Relaxed structures from a DFT study of these cases:
- interstitial H in HfC (Fm-3m)
- a neutral C vacancy in HfC (Fm-3m)
- H trapped at a vacancy of C in HfC (Fm-3m)
- a neutral Hf vacancy in HfC (Fm-3m); reconstructed, with host C displaced off the lattice sites
- H trapped at a vacancy of Hf in HfC (Fm-3m)
- H migration by the interstitial mechanism in HfC (Fm-3m)

They can include metastable forms, forms that only their symmetry keeps from distorting, and reference structures, such as a clean host or a free molecule. Many lattices were held, and may come from another functional. Learned potentials proposed many of the starting structures, and made any amorphous part.

A perfect crystal (HfC), loosely relaxed in PBEsol with the lattice free:
{"group": "Fm-3m", "cell": {"a": 4.611}, "sites": [["C", "4b", 0, 0, 0.5], ["Hf", "4a", 0, 0, 0]]}

A perfect crystal (HfC), loosely relaxed in RPBE with the lattice free:
{"group": "Fm-3m", "cell": {"a": 4.679}, "sites": [["C", "4b", 0, 0, 0.5], ["Hf", "4a", 0, 0, 0]]}

A perfect crystal (HfC), loosely relaxed in r2SCAN+rVV10 with the lattice free:
{"group": "Fm-3m", "cell": {"a": 4.631}, "sites": [["C", "4b", 0, 0, 0.5], ["Hf", "4a", 0, 0, 0]]}

A perfect crystal (Hf), loosely relaxed in r2SCAN with the lattice free:
{"group": "P6_3/mmc", "cell": {"a": 3.194, "c": 5.036}, "sites": [["Hf", "2c", "1/3", "2/3", 0.25]]}

A perfect crystal (Hf), loosely relaxed in PBEsol with the lattice free:
{"group": "P6_3/mmc", "cell": {"a": 3.156, "c": 4.996}, "sites": [["Hf", "2c", "1/3", "2/3", 0.25]]}

A perfect crystal (Hf), loosely relaxed in RPBE with the lattice free:
{"group": "P6_3/mmc", "cell": {"a": 3.227, "c": 5.109}, "sites": [["Hf", "2c", "1/3", "2/3", 0.25]]}

A perfect crystal (HfC), loosely relaxed in r2SCAN with the lattice free:
{"group": "Fm-3m", "cell": {"a": 4.633}, "sites": [["C", "4b", 0, 0, 0.5], ["Hf", "4a", 0, 0, 0]]}

A supercell (64 C, 1 H and 64 Hf atoms), relaxed in r2SCAN:
129
Lattice="0 9.2662 9.2662 9.2662 0 9.2662 9.2662 9.2662 0" pbc="T T T"
Hf 0.003 0.003 0.003
Hf 6.952 6.951 0.001
C 2.287 2.287 2.287
C 4.629 4.629 2.312
C 6.949 6.949 2.316
Hf 9.267 6.949 2.317
Hf 6.949 9.266 2.317
C 9.272 9.272 2.32
H 2.943 2.943 2.942
C 4.63 2.311 4.63
C 2.312 4.63 4.63
Hf 4.627 4.627 4.627
C 6.949 4.631 4.631
Hf 9.266 4.633 4.633
C 4.631 6.949 4.631
Hf 6.947 6.947 4.633
C 9.266 6.949 4.633
Hf 4.633 9.265 4.633
C 6.949 9.266 4.633
Hf 9.26 9.259 4.638
C 11.582 9.264 4.64
C 9.264 11.581 4.64
Hf 9.264 13.902 4.636
Hf 11.557 11.556 4.713
C 6.949 2.316 6.949
Hf 9.267 2.317 6.949
C 4.632 4.631 6.949
Hf 6.947 4.633 6.947
C 9.266 4.633 6.949
C 2.316 6.949 6.949
Hf 4.633 6.947 6.947
C 6.948 6.947 6.948
Hf 9.264 6.949 6.949
C 11.583 6.949 6.95
Hf 13.901 6.95 6.95
Hf 2.317 9.267 6.949
C 4.633 9.266 6.949
Hf 6.949 9.264 6.949
C 6.95 11.582 6.95
Hf 6.95 13.901 6.95
Hf 6.952 0 6.952
Hf 0.001 6.951 6.952
C 9.264 9.263 6.952
Hf 11.582 9.258 6.96
C 13.901 9.266 6.952
Hf 9.258 11.582 6.96
C 11.578 11.578 6.958
Hf 13.903 11.581 6.955
C 9.266 13.9 6.952
Hf 11.582 13.903 6.955
Hf 6.949 2.317 9.267
C 9.272 2.32 9.272
Hf 4.633 4.633 9.266
C 6.949 4.633 9.266
Hf 9.26 4.637 9.26
C 11.582 4.64 9.264
Hf 2.317 6.949 9.267
C 4.633 6.949 9.266
Hf 6.949 6.949 9.264
C 9.264 6.952 9.264
Hf 11.582 6.959 9.258
C 13.901 6.951 9.266
C 2.32 9.272 9.272
Hf 4.638 9.26 9.26
C 6.952 9.263 9.264
Hf 9.266 9.266 9.266
C 11.584 9.267 9.267
Hf 13.902 9.267 9.267
C 16.218 9.268 9.268
C 4.64 11.581 9.264
Hf 6.96 11.582 9.258
C 9.267 11.584 9.267
Hf 11.584 11.584 9.272
C 13.9 11.583 9.266
Hf 4.636 13.902 9.264
C 6.952 13.9 9.266
Hf 9.267 13.902 9.267
C 11.583 13.9 9.266
C 9.268 16.218 9.268
C 9.264 4.64 11.582
Hf 11.557 4.713 11.557
C 6.95 6.949 11.583
Hf 9.258 6.959 11.582
C 11.578 6.958 11.578
Hf 13.903 6.954 11.582
C 4.64 9.264 11.582
Hf 6.96 9.258 11.582
C 9.267 9.267 11.584
Hf 11.584 9.272 11.584
C 13.9 9.266 11.583
Hf 4.713 11.556 11.557
C 6.958 11.578 11.578
Hf 9.272 11.584 11.584
C 11.584 11.584 11.584
Hf 13.898 11.583 11.584
C 16.215 11.584 11.585
Hf 18.51 11.589 11.589
Hf 6.955 13.903 11.582
C 9.266 13.9 11.583
Hf 11.584 13.898 11.584
C 13.9 13.899 11.583
Hf 16.212 13.9 11.583
C 11.585 16.215 11.585
Hf 13.901 16.212 11.583
Hf 11.588 18.51 11.589
Hf 6.95 6.95 13.901
C 9.266 6.951 13.9
Hf 11.582 6.955 13.903
C 6.952 9.266 13.9
Hf 9.267 9.267 13.902
C 11.583 9.266 13.9
Hf 6.955 11.581 13.903
C 9.266 11.583 13.9
Hf 11.584 11.583 13.898
C 13.899 11.583 13.9
Hf 16.212 11.583 13.901
C 11.583 13.899 13.9
Hf 13.899 13.899 13.899
C 16.216 13.9 13.9
Hf 11.583 16.211 13.901
C 13.9 16.216 13.9
Hf 13.903 18.53 13.903
C 9.268 9.268 16.218
C 11.585 11.584 16.215
Hf 13.901 11.583 16.212
Hf 11.583 13.9 16.212
C 13.9 13.9 16.216
C 16.217 16.216 16.217
Hf 11.588 11.588 18.51

A supercell (63 C and 64 Hf atoms), relaxed in r2SCAN:
127
Lattice="0 9.2662 9.2662 9.2662 0 9.2662 9.2662 9.2662 0" pbc="T T T"
Hf 0.004 0.004 0.004
Hf 4.627 4.627 0.005
Hf 6.949 6.949 -0.002
C 4.619 4.619 2.315
Hf 6.96 4.641 2.317
C 6.949 6.949 2.317
Hf 4.641 6.96 2.317
C 9.279 9.28 2.317
Hf 4.627 0.005 4.627
C 4.619 2.316 4.619
Hf 6.96 2.317 4.642
Hf 0.005 4.627 4.627
C 2.315 4.619 4.619
Hf 4.628 4.628 4.628
C 6.95 4.632 4.633
Hf 9.265 4.634 4.634
C 4.632 6.95 4.633
C 9.266 6.949 4.634
Hf 2.317 6.96 4.642
Hf 6.95 6.95 4.635
Hf 4.634 9.265 4.634
C 6.948 9.266 4.634
Hf 9.272 9.272 4.627
C 11.582 9.278 4.621
C 9.278 11.583 4.621
Hf 11.583 11.584 4.729
C 6.949 2.316 6.95
C 9.266 4.633 6.949
C 2.316 6.949 6.95
C 6.949 6.95 6.95
C 11.582 6.949 6.949
Hf 13.9 6.949 6.949
C 4.633 9.266 6.949
Hf 16.215 9.265 6.949
C 6.949 11.582 6.95
C 11.583 11.583 6.926
Hf 9.264 16.215 6.949
C 4.632 4.632 6.95
Hf 6.95 4.634 6.95
Hf 9.265 6.95 6.95
Hf 4.634 6.95 6.95
Hf 6.95 9.265 6.95
C 9.267 9.267 6.951
Hf 11.583 9.259 6.961
C 13.899 9.266 6.95
Hf 9.259 11.583 6.961
Hf 13.908 11.583 6.961
C 9.265 13.899 6.95
Hf 11.583 13.908 6.961
C 9.279 2.317 9.28
Hf 4.634 4.634 9.266
C 6.948 4.633 9.266
Hf 9.272 4.627 9.272
C 11.582 4.621 9.278
C 4.633 6.949 9.266
Hf 6.95 6.95 9.265
C 9.267 6.951 9.267
Hf 11.583 6.96 9.259
C 13.899 6.95 9.266
C 2.317 9.279 9.28
Hf 4.627 9.272 9.272
C 6.95 9.267 9.267
Hf 9.266 9.266 9.266
C 11.582 9.265 9.265
Hf 13.9 9.265 9.265
C 16.215 9.267 9.267
C 4.62 11.583 9.278
Hf 6.96 11.583 9.259
C 9.265 11.582 9.265
Hf 11.583 11.583 9.276
C 13.9 11.582 9.265
Hf 16.205 11.582 9.258
C 6.95 13.899 9.266
Hf 9.265 13.9 9.265
C 11.582 13.9 9.265
C 9.266 16.215 9.267
Hf 11.582 16.205 9.258
C 9.278 4.621 11.583
Hf 11.583 4.729 11.584
C 6.949 6.949 11.583
C 11.583 6.926 11.583
Hf 9.259 6.96 11.584
C 4.62 9.278 11.583
Hf 6.96 9.259 11.584
C 9.265 9.265 11.582
Hf 11.583 9.275 11.584
C 13.9 9.265 11.583
Hf 16.205 9.257 11.582
Hf 4.728 11.584 11.584
C 6.925 11.583 11.583
Hf 9.275 11.583 11.584
C 11.582 11.582 11.583
Hf 13.889 11.582 11.582
C 16.239 11.582 11.582
Hf 18.436 11.581 11.581
C 9.265 13.9 11.583
Hf 11.581 13.889 11.582
C 13.9 13.9 11.583
Hf 16.205 13.906 11.582
Hf 9.257 16.205 11.582
C 11.582 16.239 11.582
Hf 13.906 16.205 11.582
Hf 11.581 18.436 11.581
C 9.265 6.95 13.899
C 6.95 9.266 13.899
Hf 9.265 9.265 13.9
C 11.582 9.265 13.9
C 9.265 11.582 13.9
Hf 11.581 11.582 13.89
C 13.9 11.583 13.9
Hf 16.205 11.582 13.906
C 11.583 13.9 13.9
Hf 13.899 13.899 13.899
C 16.214 13.898 13.899
Hf 11.582 16.205 13.906
C 13.898 16.214 13.899
Hf 16.215 16.215 13.9
C 9.266 9.267 16.215
Hf 11.582 9.257 16.205
Hf 9.257 11.582 16.205
C 11.582 11.582 16.24
Hf 13.906 11.582 16.205
Hf 11.582 13.906 16.205
C 13.898 13.898 16.215
Hf 16.215 13.9 16.215
C 16.215 16.215 16.215
Hf 11.581 11.582 18.437

A supercell (63 C, 1 H and 64 Hf atoms), relaxed in r2SCAN:
128
Lattice="0 9.2662 9.2662 9.2662 0 9.2662 9.2662 9.2662 0" pbc="T T T"
Hf 0.004 0.004 0.004
Hf 4.627 4.627 0.005
H 2.315 2.316 2.316
C 4.613 4.613 2.315
C 6.949 6.949 2.316
C 9.285 9.286 2.317
Hf 4.627 0.005 4.627
C 4.613 2.315 4.613
Hf 0.005 4.627 4.627
C 2.315 4.613 4.613
Hf 4.629 4.629 4.629
C 6.949 4.632 4.632
Hf 9.265 4.634 4.634
C 4.632 6.949 4.632
C 9.265 6.949 4.633
Hf 6.95 6.95 4.635
Hf 4.634 9.265 4.634
C 6.949 9.266 4.633
Hf 9.272 9.272 4.627
C 11.582 9.283 4.616
C 9.283 11.582 4.616
Hf 11.584 11.584 4.755
C 6.949 2.316 6.949
C 4.632 4.632 6.949
C 9.266 4.633 6.949
C 2.316 6.949 6.949
C 6.949 6.95 6.95
Hf 9.264 6.95 6.95
C 11.582 6.949 6.949
C 4.633 9.266 6.949
Hf 6.95 9.264 6.95
C 6.949 11.582 6.949
C 11.583 11.583 6.929
Hf 6.95 4.635 6.95
Hf 4.635 6.95 6.95
C 9.267 9.267 6.951
Hf 11.583 9.257 6.963
C 13.899 9.265 6.95
Hf 9.257 11.583 6.963
Hf 13.909 11.583 6.963
C 9.265 13.899 6.95
Hf 11.583 13.91 6.963
C 9.285 2.317 9.286
Hf 4.634 4.634 9.265
C 6.949 4.633 9.266
Hf 9.272 4.627 9.272
C 11.582 4.615 9.284
C 4.633 6.949 9.266
Hf 6.95 6.95 9.264
C 9.267 6.951 9.267
Hf 11.583 6.962 9.257
C 13.899 6.95 9.265
C 2.317 9.285 9.286
Hf 4.627 9.272 9.272
C 6.951 9.267 9.267
Hf 9.265 9.265 9.265
C 11.582 9.264 9.265
Hf 13.9 9.264 9.264
C 16.216 9.267 9.267
C 4.615 11.582 9.283
Hf 6.962 11.583 9.257
C 9.264 11.582 9.264
Hf 11.583 11.583 9.277
C 13.901 11.582 9.264
Hf 16.202 11.582 9.256
C 6.95 13.899 9.265
Hf 9.264 13.9 9.264
C 11.582 13.901 9.264
C 9.267 16.216 9.267
Hf 11.581 16.202 9.256
C 9.283 4.615 11.583
Hf 11.584 4.755 11.584
C 6.949 6.949 11.583
C 11.583 6.929 11.584
Hf 9.257 6.963 11.583
Hf 13.909 6.963 11.584
C 4.615 9.283 11.583
Hf 6.962 9.257 11.583
C 9.264 9.264 11.582
Hf 11.583 9.277 11.583
C 13.901 9.264 11.583
Hf 16.202 9.255 11.582
Hf 4.755 11.584 11.584
C 6.929 11.583 11.583
Hf 9.277 11.583 11.583
C 11.582 11.582 11.583
Hf 13.888 11.582 11.582
C 16.235 11.582 11.582
Hf 18.41 11.581 11.581
Hf 6.963 13.91 11.584
C 9.264 13.901 11.583
Hf 11.582 13.888 11.582
C 13.9 13.9 11.583
Hf 16.202 13.908 11.582
Hf 9.255 16.202 11.582
C 11.582 16.236 11.582
Hf 13.908 16.202 11.582
Hf 11.581 18.41 11.581
C 9.265 6.95 13.899
Hf 11.583 6.963 13.91
C 6.95 9.265 13.899
Hf 9.264 9.264 13.9
C 11.582 9.264 13.901
Hf 6.963 11.584 13.91
C 9.264 11.582 13.901
Hf 11.582 11.582 13.888
C 13.9 11.583 13.901
Hf 16.202 11.582 13.908
C 11.583 13.901 13.901
Hf 13.9 13.9 13.9
C 16.214 13.898 13.898
Hf 11.582 16.202 13.908
C 13.898 16.214 13.898
Hf 16.215 16.215 13.901
C 9.267 9.267 16.216
Hf 11.581 9.255 16.202
Hf 9.255 11.582 16.202
C 11.582 11.582 16.236
Hf 13.908 11.582 16.203
Hf 11.582 13.908 16.203
C 13.898 13.898 16.214
Hf 16.215 13.901 16.215
Hf 13.901 16.215 16.215
C 16.215 16.215 16.215
Hf 18.53 16.215 16.215
Hf 16.215 18.53 16.215
Hf 11.581 11.581 18.41
Hf 16.215 16.215 18.53

A supercell (64 C and 63 Hf atoms), relaxed in r2SCAN:
127
Lattice="0 9.2662 9.2662 9.2662 0 9.2662 9.2662 9.2662 0" pbc="T T T"
Hf 2.372 2.376 0.006
Hf 4.633 4.637 0.003
C 8.711 8.717 0.006
C 2.298 2.303 2.315
Hf 4.649 2.333 2.33
C 4.632 4.637 2.326
Hf 6.939 4.623 2.328
Hf 2.328 4.654 2.329
Hf 4.618 6.944 2.328
C 6.965 6.97 2.317
Hf 4.633 0.004 4.636
C 4.636 2.32 4.641
Hf 0 4.637 4.636
C 2.316 4.64 4.641
Hf 4.634 4.638 4.645
C 6.95 4.635 4.642
Hf 9.266 4.637 4.636
C 4.63 6.954 4.642
Hf 6.952 6.956 4.638
C 9.264 6.96 4.626
Hf 11.574 6.962 4.63
Hf 4.633 9.27 4.636
C 6.955 9.269 4.627
C 11.575 9.272 4.625
Hf 6.957 11.579 4.63
C 9.267 11.58 4.625
Hf 11.582 11.586 4.64
Hf 9.267 9.271 4.736
Hf 9.277 2.395 6.938
Hf 11.593 4.652 6.944
Hf 13.883 6.942 6.943
Hf 2.39 9.281 6.938
C 9.267 9.271 6.938
Hf 16.14 9.259 6.938
Hf 9.254 16.144 6.938
C 6.984 2.287 6.971
C 4.633 4.638 6.961
Hf 6.944 4.642 6.959
C 9.271 4.592 6.963
Hf 4.637 6.949 6.959
C 2.283 6.989 6.971
C 6.946 6.951 6.959
Hf 9.264 6.954 6.959
C 11.585 6.954 6.951
C 4.588 9.275 6.963
Hf 6.95 9.268 6.959
Hf 11.583 9.273 6.961
C 13.944 9.266 6.96
C 6.949 11.589 6.951
Hf 9.268 11.587 6.961
C 11.587 11.592 6.958
Hf 13.895 11.592 6.959
C 9.262 13.948 6.96
Hf 11.587 13.899 6.959
C 9.818 0.558 9.268
C 9.334 1.997 9.271
Hf 6.954 2.316 9.269
Hf 4.633 4.637 9.269
C 6.973 4.612 9.27
C 11.584 4.636 9.269
Hf 9.279 4.685 9.268
C 9.268 6.931 9.27
Hf 16.16 6.898 9.267
Hf 2.311 6.959 9.269
C 4.607 6.978 9.27
Hf 6.947 6.951 9.269
Hf 11.576 6.96 9.269
C 13.9 6.952 9.27
C 16.539 9.202 9.268
C 1.99 9.339 9.271
Hf 4.681 9.284 9.268
C 6.927 9.273 9.27
Hf 9.266 9.27 9.269
C 11.605 9.268 9.269
Hf 13.851 9.257 9.27
C 4.631 11.589 9.269
Hf 6.955 11.581 9.269
C 9.264 11.609 9.269
Hf 11.585 11.589 9.27
C 13.925 11.563 9.269
C 6.948 13.905 9.27
Hf 9.253 13.855 9.27
C 11.558 13.929 9.269
C 9.197 16.545 9.268
Hf 9.278 2.397 11.6
Hf 6.944 4.642 11.58
C 9.27 4.592 11.579
Hf 4.637 6.949 11.58
C 6.944 6.949 11.581
Hf 9.263 6.954 11.577
C 11.583 6.952 11.587
Hf 2.392 9.282 11.6
C 4.588 9.274 11.579
Hf 6.949 9.268 11.578
C 9.265 9.27 11.601
Hf 11.582 9.273 11.579
C 13.944 9.266 11.576
Hf 16.142 9.259 11.601
C 6.947 11.587 11.587
Hf 9.268 11.587 11.579
C 11.585 11.59 11.58
Hf 13.895 11.592 11.58
C 16.249 11.552 11.568
C 9.261 13.949 11.576
Hf 11.587 13.899 11.58
C 13.899 13.903 11.578
Hf 9.255 16.146 11.601
C 11.548 16.254 11.568
Hf 9.265 9.269 13.803
Hf 6.95 6.955 13.899
C 9.264 6.961 13.914
Hf 11.575 6.962 13.908
C 6.957 9.269 13.914
C 11.576 9.272 13.912
Hf 6.958 11.579 13.908
C 9.267 11.581 13.912
Hf 11.58 11.584 13.9
C 13.902 11.587 13.897
C 11.582 13.906 13.897
Hf 13.898 13.903 13.894
C 16.216 13.901 13.898
C 13.896 16.221 13.898
C 11.566 11.571 16.222
Hf 13.914 11.597 16.21
C 13.9 13.904 16.213
Hf 16.204 13.887 16.209
C 16.234 16.238 16.224

A supercell (64 C and 63 Hf atoms), relaxed in r2SCAN:
127
Lattice="0 9.2662 9.2662 9.2662 0 9.2662 9.2662 9.2662 0" pbc="T T T"
C 2.277 2.288 2.302
C 4.632 4.633 2.312
C 6.979 6.989 2.303
C 4.629 2.317 4.627
Hf 6.942 2.322 4.621
C 2.313 4.635 4.631
Hf 4.629 4.638 4.628
C 6.947 4.636 4.629
C 4.631 6.952 4.631
Hf 6.961 6.957 4.627
C 9.268 6.958 4.63
Hf 11.575 6.956 4.629
C 6.961 9.269 4.624
C 11.574 9.264 4.63
Hf 6.947 11.586 4.642
C 9.261 11.569 4.622
Hf 11.577 11.571 4.627
Hf 0.001 4.656 4.656
Hf 4.608 9.266 4.657
Hf 9.269 9.264 4.721
Hf 4.623 2.319 6.934
C 6.942 2.323 6.947
Hf 2.313 4.634 6.945
C 4.622 4.644 6.944
Hf 6.946 4.643 6.933
Hf 9.27 6.938 6.948
Hf 4.63 6.954 6.946
C 6.95 6.951 6.947
C 4.646 9.265 6.941
C 9.273 9.259 6.927
Hf 11.594 9.261 6.948
C 11.58 11.582 6.946
Hf 6.95 13.897 6.949
C 9.267 13.886 6.941
C 9.262 4.613 6.968
Hf 11.572 4.616 6.961
C 11.587 6.946 6.955
C 2.3 6.966 6.962
Hf 13.913 6.957 6.961
Hf 6.94 9.267 6.955
C 13.92 9.27 6.968
Hf 4.634 11.581 6.95
C 6.944 11.587 6.953
Hf 9.266 11.592 6.955
C 9.146 1.992 9.32
C 6.953 4.65 9.268
C 11.557 4.611 9.268
Hf 4.582 4.684 9.264
Hf 9.259 4.686 9.257
C 4.644 6.942 9.264
C 9.268 6.92 9.265
Hf 11.592 6.939 9.264
Hf 6.946 6.964 9.264
C 13.921 6.975 9.268
C 2.43 9.268 9.296
Hf 4.657 9.262 9.251
C 6.964 9.266 9.265
Hf 9.27 9.262 9.267
C 11.611 9.265 9.265
Hf 13.846 9.272 9.256
C 16.534 9.386 9.318
C 17.661 10.133 9.344
Hf 2.351 11.507 9.277
C 4.625 11.587 9.264
Hf 6.95 11.582 9.264
C 9.265 11.567 9.264
Hf 11.567 11.585 9.264
C 13.881 11.579 9.266
Hf 16.056 11.741 9.27
Hf 4.641 13.889 9.265
C 6.944 13.906 9.267
Hf 9.27 13.875 9.25
C 11.589 13.888 9.265
C 9.264 16.103 9.295
Hf 7.024 16.18 9.274
Hf 11.538 16.259 9.274
Hf 9.273 16.115 11.55
Hf 9.246 2.4 11.638
C 9.259 4.583 11.572
Hf 11.587 4.628 11.572
Hf 4.644 6.945 11.587
C 11.586 6.946 11.578
Hf 13.902 6.945 11.572
C 6.947 6.953 11.585
Hf 9.27 6.958 11.586
Hf 2.418 9.259 11.551
C 4.621 9.266 11.593
Hf 6.953 9.266 11.578
C 9.274 9.257 11.564
Hf 11.573 9.261 11.586
C 13.949 9.272 11.572
Hf 16.13 9.287 11.639
Hf 4.649 11.589 11.585
C 6.945 11.587 11.581
Hf 9.264 11.578 11.579
C 11.579 11.584 11.585
Hf 13.876 11.599 11.602
C 16.198 11.597 11.605
Hf 6.941 13.882 11.583
C 9.265 13.911 11.593
Hf 11.586 13.887 11.586
C 13.885 13.912 11.591
Hf 16.199 13.922 11.602
C 11.557 16.239 11.575
Hf 6.951 6.949 13.896
C 9.269 6.934 13.884
Hf 11.584 6.948 13.893
Hf 4.644 9.266 13.897
C 6.944 9.266 13.895
Hf 9.267 9.262 13.867
C 11.597 9.264 13.884
C 9.265 11.587 13.894
Hf 11.581 11.579 13.897
C 13.886 11.587 13.909
Hf 9.265 13.886 13.897
C 11.577 13.896 13.905
Hf 13.89 13.906 13.912
C 16.21 13.91 13.911
C 13.902 16.219 13.904
C 9.271 9.261 16.076
Hf 9.27 6.985 16.239
Hf 6.999 9.274 16.161
Hf 11.543 9.26 16.24
Hf 9.254 11.527 16.164
C 11.554 11.562 16.236
C 13.898 13.901 16.224
C 16.237 16.244 16.239

A supercell (64 C and 63 Hf atoms), relaxed in r2SCAN:
127
Lattice="0 9.2662 9.2662 9.2662 0 9.2662 9.2662 9.2662 0" pbc="T T T"
C 9.259 8.418 0.862
C 9.264 9.189 1.971
C 2.287 2.297 2.283
C 4.624 4.635 2.315
Hf 6.933 4.636 2.317
C 6.931 6.947 2.328
Hf 9.266 11.617 2.363
Hf 9.263 6.81 2.462
Hf 2.314 2.318 4.625
C 4.627 2.324 4.628
Hf 6.935 2.321 4.621
C 2.307 4.641 4.632
Hf 4.623 4.638 4.636
C 6.942 4.631 4.64
C 4.624 6.954 4.637
Hf 6.932 6.953 4.638
C 9.264 6.96 4.646
C 6.967 9.271 4.607
C 11.561 9.269 4.606
C 9.263 11.571 4.566
Hf 9.263 4.603 4.667
Hf 9.264 9.256 4.688
Hf 4.607 2.327 6.933
C 4.625 4.643 6.949
Hf 4.638 6.959 6.944
C 6.947 6.957 6.949
C 11.581 6.956 6.949
Hf 13.888 6.957 6.942
C 4.653 9.276 6.932
Hf 6.945 9.276 6.941
C 9.264 9.277 6.915
Hf 11.582 9.275 6.94
C 13.874 9.276 6.933
C 6.954 11.596 6.94
Hf 9.264 11.602 6.95
C 11.573 11.595 6.939
Hf 6.968 0.019 6.971
C 6.962 2.31 6.97
Hf 6.954 4.626 6.959
C 9.263 4.632 6.956
Hf 11.574 4.627 6.958
Hf 2.301 4.662 6.956
C 2.299 6.98 6.973
Hf 9.263 6.956 6.956
C 9.264 13.935 6.968
Hf 4.627 4.646 9.261
C 6.955 4.63 9.265
C 11.571 4.629 9.264
Hf 13.9 4.645 9.262
Hf 9.265 4.72 9.266
C 9.264 6.932 9.263
Hf 2.369 7.006 9.276
C 4.645 6.953 9.263
Hf 6.947 6.958 9.263
Hf 11.58 6.957 9.262
C 13.882 6.954 9.264
Hf 16.156 7.003 9.274
C 2.468 9.298 9.266
Hf 4.675 9.266 9.256
C 6.968 9.28 9.257
Hf 9.264 9.285 9.26
C 11.559 9.279 9.258
Hf 13.852 9.265 9.253
C 16.061 9.3 9.268
Hf 2.421 11.553 9.257
C 4.63 11.604 9.258
Hf 6.953 11.596 9.259
C 9.264 11.616 9.257
Hf 11.574 11.595 9.258
C 13.897 11.604 9.259
Hf 16.106 11.552 9.254
C 6.963 13.937 9.267
Hf 9.262 13.859 9.271
C 11.564 13.936 9.267
C 9.262 16.563 9.377
Hf 2.384 9.27 11.537
Hf 16.145 9.267 11.533
C 16.239 11.564 11.548
Hf 6.954 4.631 11.569
C 9.262 4.609 11.57
Hf 11.576 4.632 11.571
Hf 4.648 6.949 11.587
Hf 13.879 6.948 11.586
C 6.953 6.951 11.585
Hf 9.263 6.961 11.586
C 11.575 6.951 11.584
C 4.646 9.272 11.585
Hf 6.953 9.272 11.582
C 9.263 9.273 11.568
Hf 11.574 9.271 11.581
C 13.88 9.273 11.586
Hf 4.654 11.595 11.588
C 6.946 11.59 11.58
Hf 9.262 11.578 11.578
C 11.581 11.591 11.58
Hf 13.873 11.592 11.585
C 9.263 13.898 11.576
Hf 11.593 13.903 11.582
C 13.901 13.901 11.581
C 11.597 16.213 11.592
Hf 9.264 4.657 13.904
Hf 6.946 6.958 13.893
C 9.265 6.955 13.905
Hf 11.579 6.959 13.894
Hf 4.645 9.273 13.899
C 6.937 9.273 13.89
Hf 9.264 9.267 13.872
C 11.589 9.272 13.889
Hf 13.882 9.273 13.899
C 9.265 11.593 13.914
Hf 11.588 11.586 13.886
C 13.9 11.59 13.893
Hf 16.215 11.583 13.891
C 11.584 13.896 13.906
Hf 13.904 13.903 13.901
C 16.219 13.908 13.899
Hf 11.594 16.218 13.904
C 13.904 16.22 13.902
C 9.263 9.298 16.114
Hf 9.262 11.54 16.136
Hf 9.262 7.034 16.186
Hf 11.558 9.287 16.24
C 11.564 11.576 16.237
Hf 13.92 11.593 16.2
C 13.902 13.909 16.214
Hf 16.226 13.927 16.221
C 16.229 16.247 16.24
